Relaxed crystal structures

Ni4Co3MnO8 (R-3m), relaxed in r2SCAN:
{"group": "R-3m", "cell": {"a": 5.955, "c": 14.647}, "sites": [["Mn", "3a", 0, 0, 0], ["Ni", "9e", 0.5, 0, 0], ["Ni", "3b", 0, 0, 0.5], ["Co", "9d", 0.5, 0, 0.5], ["O", "6c", 0, 0, 0.2493], ["O", "18h", 0.1704, 0.8296, 0.0828]]}

Li3Ni4MnO8 (P-1), relaxed in r2SCAN:
{"group": "P-1", "cell": {"a": 5.78, "b": 5.825, "c": 5.773, "alpha": 119.91, "beta": 119.7, "gamma": 60.06}, "sites": [["Li", "1a", 0, 0, 0], ["Li", "1c", 0, 0.5, 0], ["Li", "1d", 0.5, 0, 0], ["Ni", "1e", 0.5, 0.5, 0], ["Ni", "1b", 0, 0, 0.5], ["Ni", "1g", 0, 0.5, 0.5], ["Ni", "1f", 0.5, 0, 0.5], ["Mn", "1h", 0.5, 0.5, 0.5], ["O", "2i", 0.2342, 0.2656, 0.7283], ["O", "2i", 0.2505, 0.2806, 0.282], ["O", "2i", 0.7319, 0.2653, 0.7311], ["O", "2i", 0.2726, 0.7414, 0.741]]}

LiCu3Ni4O8 (C2/m), relaxed in r2SCAN:
{"group": "C2/m", "cell": {"a": 10.438, "b": 5.753, "c": 5.751, "beta": 123.56}, "sites": [["Cu", "2a", 0, 0, 0], ["Cu", "4e", 0.25, 0.25, 0], ["Ni", "2b", 0, 0.5, 0], ["Ni", "2c", 0, 0, 0.5], ["Ni", "4f", 0.25, 0.25, 0.5], ["Li", "2d", 0, 0.5, 0.5], ["O", "4i", 0.2499, 0, 0.7588], ["O", "4i", 0.255, 0, 0.245], ["O", "8j", -0.0232, 0.2422, 0.7345]]}

Li3Ni4MnO8 (P1), relaxed in r2SCAN:
{"group": "P1", "cell": {"a": 5.833, "b": 5.807, "c": 5.025, "alpha": 107.17, "beta": 106.78, "gamma": 59.59}, "sites": [["Mn", "1a", 0, 0, 0], ["Ni", "1a", 0.7444, 0.2579, 0.4983], ["Ni", "1a", -0.0017, 0.5056, 0.0053], ["Ni", "1a", 0.4934, 0.5069, -0.0007], ["Ni", "1a", 0.4943, 0.0026, -0.0041], ["Li", "1a", 0.2469, 0.7515, 0.5015], ["Li", "1a", 0.2429, 0.263, 0.5082], ["Li", "1a", 0.7506, 0.7454, 0.495], ["O", "1a", 0.3839, 0.3836, 0.2287], ["O", "1a", 0.6199, 0.6179, 0.7742], ["O", "1a", 0.8736, 0.8926, 0.2294], ["O", "1a", 0.1106, 0.1234, 0.7707], ["O", "1a", 0.8887, 0.3519, 0.242], ["O", "1a", 0.3566, 0.8662, 0.2183], ["O", "1a", 0.6341, 0.1455, 0.7758], ["O", "1a", 0.1034, 0.6565, 0.7672]]}

Li3Ni4MnO8 (I4/mmm), relaxed in r2SCAN:
{"group": "I4/mmm", "cell": {"a": 5.806, "c": 7.999}, "sites": [["Mn", "2a", 0, 0, 0], ["Li", "2b", 0, 0, 0.5], ["Li", "4c", 0, 0.5, 0], ["Ni", "8f", 0.25, 0.25, 0.25], ["O", "8h", 0.2322, 0.2322, 0], ["O", "4e", 0, 0, 0.2397], ["O", "4d", 0, 0.5, 0.25]]}
